Relaxed crystal structures

Cu2TiTe3 (C2/m), relaxed in PBE:
{"group": "C2/m", "cell": {"a": 20.035, "b": 4.016, "c": 7.204, "beta": 97.37}, "sites": [["Cu", "4i", 0.0462, 0, 0.1519], ["Cu", "4i", 0.2854, 0, 0.5746], ["Ti", "4i", 0.3542, 0, 0.9394], ["Te", "4i", 0.0864, 0, 0.8293], ["Te", "4i", 0.248, 0, 0.2085], ["Te", "4i", 0.4164, 0, 0.6345]]}

KYTe2 (R-3m), relaxed in PBE:
{"group": "R-3m", "cell": {"a": 4.497, "c": 24.73}, "sites": [["K", "3a", 0, 0, 0], ["Y", "3b", 0, 0, 0.5], ["Te", "6c", 0, 0, 0.2361]]}

RbScTe2 (R-3m), relaxed in PBE:
{"group": "R-3m", "cell": {"a": 4.343, "c": 25.46}, "sites": [["Rb", "3a", 0, 0, 0], ["Sc", "3b", 0, 0, 0.5], ["Te", "6c", 0, 0, 0.2298]]}

ZrRuTe (F-43m), relaxed in PBE:
{"group": "F-43m", "cell": {"a": 6.318}, "sites": [["Zr", "4a", 0, 0, 0], ["Te", "4b", 0.5, 0.5, 0.5], ["Ru", "4c", 0.25, 0.25, 0.25]]}

Cs2TiTe3 (Cmcm), relaxed in PBE:
{"group": "Cmcm", "cell": {"a": 14.025, "b": 10.184, "c": 7.414}, "sites": [["Cs", "8g", 0.1527, 0.1661, 0.25], ["Ti", "4c", 0, 0.5807, 0.25], ["Te", "4c", 0, 0.8354, 0.25], ["Te", "8e", 0.366, 0, 0]]}

K2TiTe3 (Cmc21), relaxed in PBE:
{"group": "Cmc2_1", "cell": {"a": 13.48, "b": 9.274, "c": 7.432}, "sites": [["K", "8b", 0.1574, 0.6683, 0.01], ["Ti", "4a", 0, 0.0865, 0.0509], ["Te", "4a", 0, 0.3618, 0.0933], ["Te", "8b", 0.1395, 0.9807, 0.285]]}
